Relaxed structures from a DFT study of interstitial H near the interface of SiO2 on the polar faces of 4H-SiC

They can include metastable forms and reference structures, such as a clean host or a free molecule. Learned potentials proposed many of the starting structures, and made any amorphous part.

A periodic cell (C91H9O63Si120, charge -1), relaxed in r2SCAN:
283
Lattice="11.0972 0 0 -0.4268 11.089 0 -0.8096 0.6209 25.9901" pbc="T T T"
C 4.045 4.641 0.529
C 4.913 1.632 0.649
C 10.822 0.132 0.746
C 7.943 1.027 0.726
C 1.869 2.39 0.742
C 6.137 6.86 0.705
C 3.149 7.619 0.658
C 8.258 9.025 0.699
C 2.295 10.557 0.748
C 9.963 3.054 0.829
C 7.01 3.887 0.789
C 1.044 5.367 0.81
C 9.188 6.049 0.785
C 0.165 8.3 0.807
C 5.285 9.813 0.783
Si 3.606 2.898 1.23
Si 6.591 2.166 1.338
Si 0.578 3.623 1.306
Si 5.728 5.123 1.299
Si 2.764 5.863 1.254
Si 7.853 7.31 1.327
Si 4.862 8.087 1.334
Si 1.874 8.823 1.349
Si 7.022 10.332 1.268
Si 1.432 0.673 1.355
Si 8.722 4.309 1.386
Si -0.219 6.58 1.418
Si 9.967 9.517 1.36
Si 4.013 11.041 1.351
Si 9.597 1.38 1.474
C 1.457 0.677 3.248
C 6.584 2.153 3.238
C 3.611 2.902 3.164
C 0.616 3.628 3.233
C 5.724 5.117 3.207
C 2.774 5.857 3.182
C 7.872 7.32 3.224
C 4.873 8.077 3.224
C 1.895 8.813 3.24
C 7.023 10.313 3.195
C 4.023 11.039 3.238
C 9.592 1.393 3.33
C 8.724 4.369 3.269
C -0.228 6.585 3.287
C 9.989 9.532 3.252
Si 3.172 1.183 3.845
Si 5.303 3.389 3.838
Si 2.33 4.131 3.819
Si 4.457 6.349 3.846
Si 6.589 8.575 3.828
Si 6.162 0.433 3.853
Si 0.199 1.915 3.894
Si 8.293 2.638 3.88
Si 10.442 4.852 3.876
Si 7.436 5.599 3.852
Si 1.49 7.078 3.856
Si 9.578 7.811 3.876
Si 3.599 9.312 3.862
Si 0.606 10.038 3.87
Si 8.718 10.763 3.889
C 5.307 3.386 5.748
C 2.338 4.129 5.74
C 4.457 6.351 5.749
C 6.587 8.569 5.737
C 6.163 0.421 5.755
C 3.178 1.177 5.758
C 0.197 1.907 5.786
C 8.291 2.638 5.771
C 10.44 4.855 5.768
C 7.438 5.603 5.752
C 1.488 7.08 5.757
C 9.579 7.814 5.769
C 3.603 9.308 5.764
C 0.615 10.037 5.773
C 8.719 10.76 5.78
Si 1.474 0.677 6.394
Si 9.576 1.403 6.377
Si 6.582 2.143 6.373
Si 3.607 2.897 6.383
Si 0.635 3.634 6.376
Si 8.725 4.366 6.367
Si 5.729 5.115 6.365
Si 2.76 5.849 6.382
Si -0.223 6.584 6.367
Si 7.861 7.333 6.361
Si 4.884 8.074 6.374
Si 1.901 8.806 6.387
Si 10.004 9.538 6.394
Si 7.011 10.283 6.39
Si 4.031 11.032 6.386
C 7.86 7.338 8.244
C 1.475 0.677 8.293
C 9.575 1.398 8.259
C 6.579 2.132 8.264
C 3.611 2.891 8.29
C 0.641 3.634 8.263
C 8.729 4.363 8.254
C 5.726 5.116 8.254
C 2.757 5.848 8.287
C -0.216 6.588 8.252
C 4.885 8.072 8.274
C 1.904 8.804 8.284
C 10.009 9.541 8.286
C 7.012 10.286 8.29
C 4.031 11.027 8.29
Si 6.992 3.863 8.842
Si 9.16 6.119 8.83
Si 7.873 0.924 8.915
Si 4.881 1.658 8.939
Si 1.907 2.407 8.925
Si 10.037 3.112 8.852
Si 4.031 4.613 8.92
Si 1.05 5.352 8.912
Si 6.162 6.837 8.892
Si 3.186 7.573 8.918
Si 0.195 8.307 8.903
Si 8.294 9.052 8.904
Si 5.306 9.792 8.924
Si 2.328 10.53 8.917
Si -0.667 11.273 8.908
C 10.05 3.099 10.719
C 6.984 3.852 10.697
C 9.16 6.123 10.683
C 7.878 0.927 10.832
C 1.906 2.414 10.838
C 4.037 4.613 10.833
C 1.05 5.347 10.827
C 6.164 6.835 10.794
C 3.191 7.574 10.829
C 0.192 8.3 10.799
C 8.295 9.05 10.804
C 5.308 9.79 10.833
C 2.325 10.53 10.81
C -0.669 11.279 10.807
C 4.88 1.655 10.874
Si 8.732 4.359 11.112
Si 1.471 0.68 11.418
Si 5.77 5.096 11.396
Si -0.259 6.566 11.404
Si 7.881 7.304 11.396
Si 1.895 8.805 11.427
Si 10.012 9.548 11.404
Si 7.02 10.284 11.446
Si 9.586 1.43 11.46
Si 6.605 2.168 11.458
Si 3.6 2.904 11.506
Si 0.603 3.626 11.463
Si 2.764 5.849 11.46
Si 4.9 8.066 11.469
Si 4.019 11.003 11.485
C 8.739 4.341 12.838
C 1.476 0.68 13.279
C 5.815 5.083 13.28
C -0.285 6.537 13.309
C 7.9 7.274 13.295
C 1.879 8.8 13.306
C 10.016 9.562 13.277
C 7.022 10.281 13.337
C 9.585 1.455 13.446
C 6.62 2.178 13.396
C 0.566 3.628 13.422
C 2.784 5.863 13.369
C 4.919 8.06 13.416
C 4.018 10.984 13.409
C 3.584 2.921 13.475
Si 7.636 5.441 13.811
Si 8.356 2.881 13.896
Si 10.196 4.796 13.865
Si 4.556 6.303 13.932
Si 1.42 7.076 13.907
Si 9.596 7.817 13.859
Si 0.617 10.047 13.899
Si 8.729 10.779 13.944
Si 6.169 0.427 13.97
Si 3.162 1.148 13.979
Si 0.226 1.876 14.009
Si 5.349 3.415 13.974
Si 2.251 4.198 14.047
Si 6.662 8.529 13.974
Si 3.558 9.221 14.044
C 8.719 4.411 15.164
H 1.258 7.149 15.354
O 9.539 7.946 15.491
O 0.667 10.21 15.548
O 6.059 0.41 15.586
O 2.954 1.021 15.613
O 5.517 3.631 15.607
O 4.805 6.174 15.562
O 6.988 8.563 15.61
O 8.733 10.518 15.579
O 0.432 1.66 15.672
O 2.009 4.482 15.665
O 3.336 8.955 15.667
Si 8.487 9.006 16.146
Si 1.527 0.539 16.245
H 8.698 4.451 16.25
Si 5.203 4.926 16.531
Si 6.23 0.725 17.145
H 10.405 1.743 17.111
Si 2.415 5.143 17.095
O 2.452 6.758 17.089
Si 3.086 8.254 17.125
O 7.454 1.765 17.302
O 3.896 4.587 17.418
O 4.892 1.432 17.738
O 6.297 5.294 17.656
O 8.759 8.943 17.713
O 4.544 8.179 17.808
O 1.205 11.486 17.848
O 6.094 10.387 17.87
O 10.009 1.483 17.955
O 2.091 9.101 18.081
O 1.51 4.59 18.309
Si 8.602 2.112 18.389
O 8.725 3.736 18.517
O 8.961 6.45 18.679
Si 5.59 9.058 18.658
Si 8.401 7.955 18.94
Si 1.478 10.313 18.968
Si 4.583 2.208 19.133
O 6.788 8.045 19.052
O 3.028 2.614 19.249
Si 5.915 5.029 19.254
O 5.534 3.467 19.378
Si 8.73 5.045 19.477
Si 1.911 3.708 19.627
H 4.86 5.911 19.74
O 0.089 9.974 19.712
O 8.142 1.388 19.761
O 4.875 9.558 20.004
O 0.56 2.956 20.107
O 7.26 5.216 20.137
O 2.524 10.675 20.169
O 4.99 1.163 20.285
O 9.066 8.533 20.276
O 9.845 4.827 20.616
Si 4.072 10.773 20.687
O 2.456 4.678 20.836
Si 10.092 9.634 20.863
Si -0.469 3.537 21.232
Si 8.665 1.122 21.27
O 9.237 10.931 21.312
O 9.55 2.429 21.646
O 0.971 6.637 21.783
O -0.286 8.946 22.14
O 7.349 0.908 22.201
Si 1.653 5.211 22.16
O 4.504 10.698 22.241
O 0.494 4.095 22.408
Si 0.076 7.521 22.812
Si 5.626 11.542 23.087
O 9.816 6.687 23.159
O 2.506 5.501 23.506
O 5.248 1.61 23.837
O 7.979 4.479 24.096
O 1.028 7.756 24.127
O 9.668 2.05 24.235
O 4.027 3.683 24.234
Si 9.178 5.642 24.248
O 2.662 1.491 24.341
O 5.04 5.981 24.316
O 3.861 8.15 24.289
O 6.645 8.226 24.297
O 2.215 10.01 24.298
O 8.676 10.38 24.326
O 6.122 10.624 24.302
O -0.058 11.306 24.329
Si 3.645 5.169 24.625
O -0.865 4.498 24.654
Si 4.07 2.187 24.758
Si 5.272 7.504 24.831
Si 2.344 8.48 24.788
Si 7.295 9.665 24.84
Si 9.981 0.599 24.863
Si 1.444 11.286 24.89
Si 8.872 3.309 24.972
O 8.663 6.759 25.346
O 7.504 2.079 25.363
H 0.989 3.02 25.635
H 6.267 4.489 25.685
H 0.228 6.001 25.71
H -0.662 8.872 25.702
H 4.442 10.436 25.68

A periodic cell (C91H9O63Si120, net moment 1 μB), relaxed in r2SCAN:
283
Lattice="11.0972 0 0 -0.4268 11.089 0 -0.8096 0.6209 25.9901" pbc="T T T"
C 4.048 4.64 0.518
C 4.919 1.632 0.643
C 3.151 7.624 0.648
C 1.875 2.386 0.739
C 9.979 3.06 0.745
C 6.139 6.862 0.698
C 8.258 9.031 0.696
C 2.298 10.558 0.745
C 10.828 0.127 0.75
C 7.93 1.031 0.757
C 7.015 3.89 0.782
C 9.192 6.059 0.788
C 0.166 8.303 0.805
C 5.284 9.815 0.778
C 1.044 5.364 1.003
Si 3.611 2.898 1.232
Si 2.78 5.871 1.247
Si 0.59 3.608 1.318
Si 5.728 5.13 1.302
Si 7.849 7.318 1.332
Si 4.863 8.088 1.335
Si 7.013 10.319 1.277
Si 1.442 0.669 1.366
Si 6.576 2.176 1.36
Si 8.726 4.321 1.378
Si -0.228 6.599 1.444
Si 1.876 8.824 1.351
Si 9.966 9.513 1.371
Si 4.014 11.043 1.355
Si 9.614 1.378 1.484
C 1.457 0.674 3.25
C 6.58 2.158 3.242
C 3.609 2.903 3.16
C 0.606 3.612 3.238
C 5.724 5.118 3.202
C 2.776 5.858 3.184
C 7.869 7.322 3.222
C 4.872 8.078 3.221
C 1.894 8.812 3.237
C 7.022 10.315 3.193
C 4.022 11.039 3.236
C 9.59 1.399 3.321
C 8.728 4.364 3.254
C -0.24 6.593 3.306
C 9.987 9.533 3.255
Si 5.298 3.394 3.847
Si 2.328 4.13 3.821
Si 6.586 8.575 3.835
Si 6.158 0.434 3.861
Si 3.172 1.183 3.852
Si 0.2 1.907 3.909
Si 8.289 2.642 3.886
Si 10.44 4.851 3.883
Si 7.435 5.599 3.852
Si 4.459 6.351 3.853
Si 1.489 7.079 3.864
Si 9.569 7.817 3.893
Si 3.598 9.312 3.867
Si 0.607 10.035 3.878
Si 8.716 10.762 3.893
C 5.304 3.388 5.748
C 2.335 4.129 5.736
C 7.439 5.602 5.747
C 4.457 6.352 5.749
C 6.585 8.571 5.737
C 6.161 0.422 5.755
C 3.176 1.178 5.757
C 0.194 1.904 5.789
C 8.29 2.639 5.769
C 10.438 4.855 5.767
C 1.487 7.081 5.757
C 9.575 7.818 5.775
C 3.601 9.309 5.763
C 0.614 10.036 5.774
C 8.717 10.764 5.777
Si 1.473 0.676 6.402
Si 9.573 1.403 6.386
Si 6.579 2.144 6.379
Si 3.604 2.898 6.388
Si 0.632 3.634 6.382
Si 8.724 4.367 6.374
Si 5.729 5.116 6.37
Si 2.758 5.849 6.386
Si -0.224 6.585 6.373
Si 7.858 7.334 6.368
Si 4.882 8.075 6.38
Si 1.9 8.806 6.394
Si 10.002 9.541 6.401
Si 7.009 10.284 6.396
Si 4.029 11.032 6.392
C 7.857 7.338 8.244
C 1.474 0.678 8.294
C 9.573 1.399 8.26
C 6.577 2.134 8.263
C 3.609 2.892 8.289
C 0.639 3.635 8.262
C 8.727 4.364 8.253
C 5.725 5.117 8.253
C 2.755 5.848 8.285
C -0.218 6.588 8.252
C 4.883 8.073 8.274
C 1.902 8.805 8.284
C 10.006 9.543 8.287
C 7.01 10.287 8.289
C 4.03 11.028 8.29
Si 6.99 3.864 8.846
Si 9.158 6.12 8.835
Si 7.871 0.925 8.92
Si 4.879 1.659 8.943
Si 1.905 2.408 8.929
Si 10.035 3.113 8.857
Si 4.03 4.615 8.924
Si 1.048 5.353 8.916
Si 6.16 6.838 8.897
Si 3.184 7.573 8.922
Si 0.193 8.308 8.907
Si 8.292 9.053 8.909
Si 5.305 9.792 8.928
Si 2.326 10.531 8.921
Si -0.669 11.274 8.914
C 10.048 3.101 10.719
C 6.983 3.853 10.698
C 9.159 6.124 10.685
C 7.876 0.928 10.833
C 1.904 2.415 10.837
C 4.035 4.615 10.832
C 1.048 5.349 10.827
C 6.163 6.835 10.795
C 3.19 7.574 10.829
C 0.19 8.302 10.799
C 8.293 9.051 10.805
C 5.307 9.791 10.832
C 2.323 10.53 10.81
C -0.671 11.28 10.807
C 4.878 1.656 10.873
Si 8.73 4.36 11.116
Si 1.469 0.681 11.419
Si 5.769 5.098 11.4
Si -0.261 6.567 11.408
Si 7.879 7.305 11.4
Si 1.893 8.806 11.429
Si 10.011 9.549 11.408
Si 7.018 10.284 11.449
Si 9.584 1.431 11.463
Si 6.603 2.168 11.461
Si 3.599 2.906 11.507
Si 0.601 3.627 11.466
Si 2.762 5.85 11.463
Si 4.899 8.066 11.472
Si 4.018 11.004 11.485
C 8.737 4.342 12.84
C 1.474 0.682 13.278
C 5.814 5.084 13.282
C -0.287 6.538 13.311
C 7.899 7.275 13.298
C 1.877 8.801 13.306
C 10.015 9.563 13.279
C 7.02 10.282 13.338
C 9.582 1.457 13.445
C 6.617 2.178 13.397
C 0.564 3.63 13.421
C 2.782 5.864 13.37
C 4.918 8.06 13.416
C 4.016 10.985 13.405
C 3.582 2.924 13.47
Si 7.635 5.443 13.814
Si 8.354 2.883 13.899
Si 10.194 4.798 13.867
Si 4.553 6.304 13.934
Si 1.419 7.077 13.909
Si 9.595 7.819 13.862
Si 0.616 10.05 13.899
Si 8.727 10.781 13.946
Si 6.166 0.427 13.969
Si 3.162 1.151 13.972
Si 0.224 1.879 14.007
Si 5.346 3.416 13.974
Si 2.248 4.199 14.048
Si 6.661 8.53 13.977
Si 3.557 9.222 14.042
C 8.717 4.412 15.165
H 1.258 7.152 15.356
O 9.539 7.95 15.495
O 0.672 10.216 15.548
O 6.044 0.405 15.585
O 2.96 1.032 15.606
O 5.509 3.627 15.608
O 4.796 6.171 15.565
O 6.987 8.566 15.612
O 8.731 10.522 15.581
O 0.431 1.665 15.67
O 2.005 4.481 15.667
O 3.337 8.952 15.663
Si 8.486 9.01 16.147
Si 1.534 0.55 16.234
H 8.697 4.453 16.251
Si 5.194 4.921 16.531
Si 6.225 0.72 17.142
H 10.404 1.729 17.104
Si 2.409 5.14 17.098
O 2.447 6.756 17.098
Si 3.091 8.248 17.119
O 7.446 1.765 17.288
O 3.889 4.581 17.424
O 6.287 5.288 17.659
O 8.757 8.95 17.716
O 4.89 1.42 17.753
O 4.551 8.168 17.797
O 1.225 11.506 17.836
O 6.1 10.384 17.868
O 10.005 1.489 17.953
O 2.102 9.107 18.073
O 1.505 4.585 18.318
Si 8.594 2.12 18.369
O 8.716 3.741 18.501
Si 5.591 9.053 18.647
O 8.953 6.452 18.674
Si 8.403 7.959 18.939
Si 1.483 10.325 18.943
Si 4.577 2.199 19.142
O 6.791 8.053 19.067
O 3.019 2.6 19.258
Si 5.9 5.025 19.253
O 5.522 3.463 19.392
Si 8.712 5.048 19.461
Si 1.9 3.692 19.624
H 4.846 5.908 19.743
O 0.071 10.005 19.653
O 8.129 1.409 19.751
O 4.86 9.552 19.986
O 0.548 2.949 20.12
O 7.247 5.214 20.134
O 2.507 10.669 20.172
O 4.975 1.159 20.305
O 9.09 8.524 20.276
O 9.823 4.823 20.607
Si 4.058 10.759 20.675
Si -0.997 9.662 20.814
O 2.443 4.649 20.852
Si 8.652 1.124 21.249
Si -0.498 3.535 21.221
O 9.222 10.934 21.29
O 9.537 2.421 21.668
O 0.993 6.647 21.774
O -0.209 9.019 22.085
O 7.342 0.908 22.197
Si 1.636 5.201 22.152
O 4.5 10.658 22.231
O 0.44 4.119 22.415
Si 0.117 7.597 22.752
O 9.813 6.825 23.108
Si 5.611 11.52 23.059
O 2.468 5.468 23.53
O 5.225 1.59 23.804
O 8.489 4.432 24.041
O 1.039 7.77 24.109
O 4.072 3.69 24.23
O 2.653 1.518 24.346
O 9.66 2.05 24.288
Si 9.401 5.784 24.283
O 5.043 5.988 24.3
O 3.865 8.152 24.279
O 6.645 8.237 24.291
O 2.231 10.026 24.293
O 8.684 10.384 24.329
O 6.134 10.646 24.301
O -0.041 11.316 24.315
Si 3.653 5.167 24.618
Si 4.076 2.189 24.747
O -0.287 5.107 24.763
H 0.49 5.678 24.755
Si 5.275 7.511 24.823
Si 2.357 8.496 24.782
Si 7.293 9.671 24.836
Si 1.46 11.297 24.889
Si 9.585 11.66 24.875
Si 8.674 3.121 25.02
O 7.362 2.119 25.344
O 8.628 6.75 25.337
H 0.999 2.998 25.633
H 6.227 4.498 25.677
H -0.666 8.869 25.701
H 4.444 10.439 25.674

A periodic cell (C91H9O63Si120, charge +1), relaxed in r2SCAN:
283
Lattice="11.0972 0 0 -0.4268 11.089 0 -0.8096 0.6209 25.9901" pbc="T T T"
C 4.051 4.627 0.505
C 4.924 1.626 0.633
C 3.153 7.607 0.63
C 10.839 0.105 0.747
C 7.95 1.035 0.73
C 1.883 2.371 0.737
C 6.145 6.853 0.69
C 8.263 9.021 0.69
C 2.31 10.543 0.736
C 10.006 3.053 0.759
C 7.023 3.881 0.767
C 0.979 5.309 0.773
C 9.169 6.06 0.813
C 0.171 8.283 0.792
C 5.29 9.806 0.766
Si 3.622 2.884 1.232
Si 2.779 5.845 1.214
Si 6.584 2.167 1.345
Si 5.734 5.122 1.296
Si 7.837 7.322 1.349
Si 4.872 8.079 1.332
Si 1.883 8.814 1.345
Si 7.02 10.314 1.266
Si 1.452 0.647 1.365
Si 0.599 3.552 1.371
Si 8.723 4.308 1.388
Si -0.249 6.596 1.446
Si 9.967 9.498 1.373
Si 4.024 11.034 1.352
Si 9.623 1.356 1.487
C 2.747 5.838 3.134
C 1.462 0.663 3.243
C 6.586 2.146 3.227
C 3.613 2.892 3.154
C 0.614 3.611 3.24
C 5.722 5.106 3.19
C 7.867 7.314 3.226
C 4.87 8.067 3.209
C 1.896 8.8 3.225
C 9.991 9.518 3.249
C 7.025 10.308 3.182
C 4.026 11.03 3.228
C 9.596 1.387 3.317
C 8.728 4.351 3.253
C -0.231 6.569 3.285
Si 5.303 3.381 3.843
Si 2.337 4.116 3.824
Si 4.45 6.338 3.832
Si 6.584 8.569 3.837
Si 6.162 0.424 3.858
Si 3.178 1.171 3.853
Si 0.204 1.89 3.912
Si 8.29 2.627 3.888
Si 10.435 4.839 3.89
Si 7.431 5.59 3.855
Si 1.489 7.072 3.857
Si 9.57 7.805 3.891
Si 3.6 9.303 3.864
Si 0.61 10.024 3.878
Si 8.717 10.748 3.895
C 6.164 0.414 5.747
C 5.307 3.377 5.739
C 2.337 4.121 5.728
C 7.437 5.593 5.741
C 4.45 6.34 5.727
C 1.487 7.07 5.744
C 6.585 8.562 5.731
C 3.179 1.169 5.752
C 0.196 1.896 5.783
C 8.291 2.629 5.764
C 10.438 4.846 5.763
C 9.579 7.805 5.766
C 3.602 9.3 5.754
C 0.616 10.027 5.768
C 8.719 10.753 5.771
Si 1.477 0.667 6.403
Si 9.574 1.394 6.387
Si 6.58 2.134 6.38
Si 3.608 2.888 6.388
Si 0.635 3.626 6.384
Si 8.722 4.358 6.375
Si 5.726 5.107 6.365
Si 2.757 5.841 6.386
Si -0.222 6.576 6.375
Si 7.859 7.325 6.367
Si 4.88 8.065 6.375
Si 1.902 8.797 6.392
Si 10.005 9.531 6.401
Si 7.01 10.276 6.397
Si 4.032 11.023 6.392
C 8.728 4.358 8.248
C 5.723 5.111 8.244
C -0.217 6.582 8.247
C 7.858 7.332 8.238
C 1.475 0.671 8.289
C 9.574 1.392 8.256
C 6.578 2.127 8.259
C 3.61 2.885 8.283
C 0.641 3.628 8.258
C 2.755 5.841 8.279
C 4.883 8.064 8.266
C 1.903 8.797 8.278
C 10.008 9.536 8.281
C 7.011 10.28 8.285
C 4.031 11.021 8.285
Si 6.99 3.858 8.844
Si 9.159 6.114 8.834
Si 7.871 0.918 8.92
Si 4.88 1.652 8.944
Si 1.907 2.401 8.929
Si 10.036 3.107 8.856
Si 4.03 4.608 8.923
Si 1.049 5.347 8.917
Si 6.161 6.831 8.896
Si 3.185 7.566 8.922
Si 0.194 8.302 8.908
Si 8.293 9.046 8.91
Si 5.306 9.784 8.927
Si 2.328 10.524 8.92
Si -0.667 11.267 8.913
C 10.049 3.097 10.716
C 6.983 3.85 10.693
C 9.159 6.121 10.681
C 7.876 0.924 10.829
C 1.905 2.411 10.833
C 4.036 4.611 10.828
C 1.049 5.345 10.825
C 6.164 6.831 10.791
C 3.191 7.569 10.826
C 0.191 8.297 10.796
C 8.294 9.046 10.803
C 5.308 9.785 10.829
C 2.325 10.526 10.807
C -0.67 11.276 10.803
C 4.878 1.652 10.87
Si 8.73 4.356 11.114
Si 1.47 0.677 11.419
Si 5.769 5.094 11.4
Si -0.26 6.563 11.409
Si 7.88 7.301 11.401
Si 1.895 8.801 11.429
Si 10.012 9.545 11.408
Si 7.019 10.281 11.45
Si 9.585 1.427 11.462
Si 6.604 2.165 11.459
Si 3.599 2.903 11.507
Si 0.602 3.624 11.466
Si 2.762 5.845 11.464
Si 4.9 8.062 11.473
Si 4.02 10.999 11.486
C 8.738 4.341 12.838
C 1.476 0.679 13.275
C 5.814 5.082 13.281
C -0.286 6.537 13.312
C 7.9 7.274 13.299
C 1.878 8.799 13.304
C 10.015 9.561 13.278
C 7.02 10.281 13.338
C 9.583 1.455 13.439
C 6.618 2.178 13.392
C 0.564 3.629 13.42
C 2.782 5.861 13.37
C 4.919 8.057 13.416
C 4.019 10.982 13.407
C 3.582 2.923 13.469
Si 7.635 5.44 13.813
Si 8.354 2.881 13.895
Si 10.194 4.795 13.867
Si 4.553 6.301 13.935
Si 1.42 7.075 13.911
Si 9.595 7.818 13.865
Si 0.618 10.047 13.899
Si 8.729 10.782 13.942
Si 6.168 0.429 13.973
Si 3.164 1.15 13.97
Si 0.225 1.877 14.003
Si 5.347 3.414 13.973
Si 6.661 8.53 13.979
Si 3.557 9.219 14.043
Si 2.247 4.197 14.053
C 8.717 4.409 15.163
H 1.262 7.149 15.358
O 9.538 7.954 15.498
O 0.675 10.217 15.547
O 6.056 0.432 15.591
O 2.963 1.034 15.603
O 5.51 3.624 15.607
O 4.79 6.165 15.567
O 6.989 8.573 15.615
O 8.735 10.53 15.577
O 0.43 1.665 15.666
O 1.999 4.481 15.674
O 3.334 8.945 15.663
Si 8.488 9.02 16.146
Si 1.536 0.553 16.228
H 8.697 4.45 16.249
Si 5.189 4.915 16.532
Si 6.225 0.751 17.149
H 10.404 1.74 17.099
Si 2.406 5.136 17.107
O 2.449 6.752 17.113
Si 3.09 8.248 17.121
O 7.45 1.791 17.313
O 3.886 4.57 17.428
O 6.282 5.284 17.662
O 8.761 8.978 17.717
O 1.66 0.429 17.832
O 4.89 1.46 17.755
O 4.551 8.182 17.8
O 6.086 10.414 17.881
O 10.02 1.532 17.963
O 2.102 9.112 18.076
O 1.507 4.584 18.34
Si 8.608 2.159 18.378
O 8.732 3.781 18.52
Si 5.586 9.073 18.648
O 8.96 6.494 18.701
Si 8.4 7.999 18.945
Si 1.493 10.339 18.936
O 6.79 8.079 19.07
Si 4.569 2.22 19.152
O 3.003 2.595 19.293
Si 5.887 5.047 19.256
O 5.495 3.492 19.428
Si 8.705 5.087 19.476
O 0.077 10.033 19.649
Si 1.894 3.698 19.65
H 4.84 5.945 19.733
O 8.155 1.463 19.774
O 4.86 9.557 19.997
O 7.235 5.241 20.14
O 0.539 3.002 20.209
O 2.51 10.681 20.175
O 4.985 1.169 20.303
O 9.073 8.588 20.288
O 9.806 4.886 20.644
Si 4.062 10.773 20.673
Si -1 9.722 20.801
O 2.451 4.648 20.884
Si 8.666 1.181 21.27
Si -0.519 3.612 21.283
O 9.258 11.003 21.313
O 9.519 2.491 21.728
O 1.068 6.712 21.732
O -0.208 9.063 22.081
O 7.357 0.936 22.215
Si 1.66 5.247 22.159
O 4.506 10.68 22.235
O 0.399 4.249 22.496
Si 0.184 7.652 22.691
Si 5.621 11.534 23.058
O 9.953 6.804 23.16
O 2.494 5.528 23.529
O 5.243 1.599 23.827
O 8.841 4.444 24.076
O 1.081 7.785 24.095
O 4.041 3.686 24.206
O 2.646 1.518 24.34
O 9.75 2.027 24.302
O 5.071 5.971 24.304
O 3.904 8.147 24.262
O 6.658 8.239 24.272
O 2.277 10.031 24.278
O 8.694 10.363 24.323
O 6.144 10.653 24.301
O -0.022 11.243 24.316
Si 9.479 5.894 24.385
Si 3.665 5.168 24.607
Si 4.072 2.189 24.738
H 0.537 6.523 24.797
Si 5.306 7.498 24.815
Si 2.42 8.516 24.78
Si 7.294 9.671 24.828
Si 1.478 11.286 24.883
Si 9.613 11.617 24.874
Si 8.781 3.097 25.039
O -0.058 5.813 25.227
O 7.432 2.133 25.318
O 8.528 6.752 25.343
H 1.002 2.989 25.631
H 6.241 4.489 25.663
H -0.671 8.874 25.686
H 4.454 10.437 25.663
